Relaxed crystal structures

Zr2Cu2Ga3 (Cmcm), relaxed in r2SCAN+rVV10:
{"group": "Cmcm", "cell": {"a": 4.022, "b": 17.379, "c": 6.472}, "sites": [["Zr", "4c", 0, 0.0456, 0.25], ["Zr", "4c", 0, 0.8433, 0.25], ["Cu", "8f", 0, 0.3051, 0.5535], ["Ga", "4c", 0, 0.2173, 0.25], ["Ga", "8f", 0, 0.4351, 0.0605]]}

Pr2Cu2Sn3 (Cmcm), relaxed in r2SCAN+rVV10:
{"group": "Cmcm", "cell": {"a": 4.645, "b": 19.627, "c": 7.13}, "sites": [["Pr", "4c", 0, 0.0451, 0.25], ["Pr", "4c", 0, 0.838, 0.25], ["Cu", "8f", 0, 0.3034, 0.5659], ["Sn", "4c", 0, 0.219, 0.25], ["Sn", "8f", 0, 0.4295, 0.0509]]}

La2Ag2Sn3 (Cmcm), relaxed in r2SCAN+rVV10:
{"group": "Cmcm", "cell": {"a": 4.776, "b": 20.35, "c": 7.484}, "sites": [["La", "4c", 0, 0.0494, 0.25], ["La", "4c", 0, 0.8415, 0.25], ["Ag", "8f", 0, 0.3055, 0.5569], ["Sn", "4c", 0, 0.2197, 0.25], ["Sn", "8f", 0, 0.4343, 0.0592]]}

Ca2Pt2Sn3 (Cmcm), relaxed in r2SCAN+rVV10:
{"group": "Cmcm", "cell": {"a": 4.43, "b": 19.321, "c": 7.57}, "sites": [["Ca", "4c", 0, 0.0561, 0.25], ["Ca", "4c", 0, 0.8375, 0.25], ["Pt", "8f", 0, 0.3024, 0.5499], ["Sn", "4c", 0, 0.2233, 0.25], ["Sn", "8f", 0, 0.4325, 0.0646]]}
